Relaxed surfaces of NSc6O5 (P4/mmm)

Miller indices refer to the conventional cell with roughly a = 3.1 Å, c = 13.3 Å. A slab's termination, or an adsorbate's site, needn't be the most stable one. Unless it was free, the lattice is the bulk crystal's, which may come from another functional.

A (001) slab (1 N, 5 O and 6 Sc atoms), relaxed in r2SCAN with the first 4 atoms held:
12
Lattice="3.1466 0 0 0 3.1466 0 0 0 26.1621" pbc="T T F"
Sc 0 0 11.894
O 1.573 1.573 12.033
O 0 0 14.155
Sc 1.573 1.573 14.267
O 1.573 1.573 7.482
Sc 0 0 7.619
N 0 0 9.718
Sc 1.573 1.573 9.752
Sc 0 0 16.441
O 1.573 1.573 16.443
Sc 1.573 1.573 18.577
O 0 0 18.699

A (110) slab (5 N, 25 O and 30 Sc atoms), relaxed in r2SCAN:
60
Lattice="4.45 0 0 0 13.3839 0 0 0 23.7999" pbc="T T F"
O 2.225 6.692 7.307
N 0 0 7.379
O 2.225 2.277 7.443
O 0 4.425 7.397
O 0 8.959 7.397
O 2.225 11.106 7.443
Sc 2.225 0 7.511
Sc 0 2.166 7.504
Sc 2.225 4.529 7.536
Sc 2.225 8.855 7.536
Sc 0 11.218 7.504
Sc 0 6.692 7.553
N 2.225 0 9.65
Sc 0 4.526 9.622
Sc 2.225 6.692 9.587
Sc 0 8.858 9.622
Sc 0 0 9.673
Sc 2.225 2.161 9.658
O 0 2.289 9.676
O 2.225 4.41 9.712
O 2.225 8.974 9.712
O 0 11.095 9.676
Sc 2.225 11.223 9.658
O 0 6.692 9.756
N 0 0 11.9
Sc 2.225 0 11.9
Sc 0 2.154 11.9
O 2.225 2.295 11.9
O 0 4.432 11.9
Sc 2.225 4.517 11.9
Sc 0 6.692 11.9
O 2.225 6.692 11.9
Sc 2.225 8.867 11.9
O 0 8.952 11.9
O 2.225 11.089 11.9
Sc 0 11.23 11.9
O 0 6.692 14.044
Sc 0 0 14.127
Sc 2.225 2.161 14.142
O 0 2.289 14.124
O 2.225 4.41 14.088
O 2.225 8.974 14.088
O 0 11.095 14.124
Sc 2.225 11.223 14.142
N 2.225 0 14.15
Sc 0 4.526 14.178
Sc 2.225 6.692 14.213
Sc 0 8.858 14.178
Sc 0 6.692 16.247
Sc 2.225 0 16.288
Sc 0 2.166 16.296
Sc 2.225 4.529 16.264
Sc 2.225 8.855 16.264
Sc 0 11.218 16.296
N 0 0 16.421
O 2.225 2.277 16.357
O 0 4.425 16.403
O 0 8.959 16.403
O 2.225 11.106 16.357
O 2.225 6.692 16.493

A (111) slab (5 N, 25 O and 30 Sc atoms), relaxed in r2SCAN with the first 24 atoms held:
60
Lattice="4.45 0 0 2.225 13.5676 0 0 0 25.519" pbc="T T F"
Sc 2.225 1.029 10.74
O 4.45 1.166 10.763
O 2.225 3.259 11.111
Sc 4.45 3.37 11.129
Sc 2.225 5.507 11.484
O 4.45 5.507 11.484
Sc 4.45 7.644 11.84
O 2.225 7.755 11.858
O 4.45 9.848 12.206
Sc 2.225 9.984 12.229
N 2.225 12.108 12.582
Sc 4.45 12.108 12.582
Sc 4.45 0.664 12.935
O 2.225 0.801 12.958
O 4.45 2.894 13.306
Sc 2.225 3.005 13.324
O 2.225 5.142 13.679
Sc 4.45 5.142 13.679
Sc 2.225 7.279 14.035
O 4.45 7.39 14.053
O 2.225 9.483 14.401
Sc 4.45 9.62 14.424
Sc 2.225 11.743 14.777
N 4.45 11.743 14.777
Sc 4.45 8.463 7.513
O 2.225 8.675 7.522
O 4.45 10.623 7.852
Sc 2.225 10.743 7.936
N 2.225 12.883 8.129
Sc 4.45 12.857 8.275
Sc 4.45 1.404 8.613
O 2.225 1.515 8.552
O 4.45 3.623 8.902
Sc 2.225 3.658 8.994
Sc 4.45 5.799 9.217
O 2.225 5.785 9.334
Sc 2.225 7.916 9.538
O 4.45 8.11 9.655
O 2.225 10.214 10.019
Sc 4.45 10.337 10.034
Sc 2.225 12.488 10.399
N 4.45 12.476 10.375
Sc 2.225 0.3 15.127
O 4.45 0.42 15.139
O 2.225 2.565 15.494
Sc 4.45 2.633 15.522
O 4.45 4.794 15.883
Sc 2.225 4.869 16
O 2.225 7.068 16.166
Sc 4.45 6.999 16.309
O 4.45 9.156 16.594
Sc 2.225 9.27 16.586
Sc 4.45 11.39 16.904
N 2.225 11.358 17.029
O 2.225 0.004 17.336
Sc 2.225 13.493 17.254
Sc 2.225 2.155 17.6
O 4.45 2.179 17.677
O 2.225 4.161 18.044
Sc 4.45 4.342 18.045

A (112) slab (5 N, 25 O and 30 Sc atoms), relaxed in r2SCAN:
60
Lattice="4.45 0 0 0 14.1043 0 0 0 24.7913" pbc="T T F"
Sc 2.225 2.918 7.498
O 0 3.067 7.507
O 0 10.04 7.533
Sc 2.225 10.012 7.51
O 2.225 4.952 8.195
N 2.225 11.997 8.158
Sc 0 5.005 8.257
Sc 0 12.006 8.252
Sc 2.225 14.052 8.793
Sc 2.225 6.998 8.872
O 0 7.043 8.995
O 0 14.08 8.978
Sc 0 2.075 9.417
Sc 0 9.182 9.5
O 2.225 9.174 9.524
O 2.225 2.153 9.562
O 0 4.203 10.262
Sc 2.225 4.267 10.292
N 0 11.3 10.259
Sc 2.225 11.292 10.304
Sc 0 6.295 11.037
O 2.225 6.392 11.029
Sc 0 13.352 11.015
O 2.225 13.473 10.987
O 0 1.408 11.596
Sc 2.225 1.475 11.655
O 0 8.438 11.651
Sc 2.225 8.541 11.671
Sc 0 3.542 12.396
O 2.225 3.542 12.396
Sc 0 10.594 12.396
N 2.225 10.594 12.396
Sc 2.225 5.61 13.136
Sc 2.225 12.647 13.12
O 0 12.75 13.14
O 0 5.676 13.196
O 2.225 0.693 13.763
Sc 0 0.79 13.754
O 2.225 7.716 13.804
Sc 0 7.837 13.777
Sc 2.225 2.817 14.499
O 0 2.881 14.529
N 0 9.889 14.532
Sc 2.225 9.897 14.488
O 2.225 4.931 15.229
Sc 0 12.007 15.291
O 2.225 12.015 15.268
Sc 0 5.009 15.374
O 0 0.041 15.796
O 0 7.109 15.814
Sc 2.225 0.086 15.919
Sc 2.225 7.137 15.998
Sc 0 2.079 16.534
Sc 0 9.183 16.539
O 2.225 2.132 16.596
N 2.225 9.191 16.633
O 0 4.017 17.285
Sc 2.225 4.167 17.293
O 0 11.149 17.259
Sc 2.225 11.176 17.281
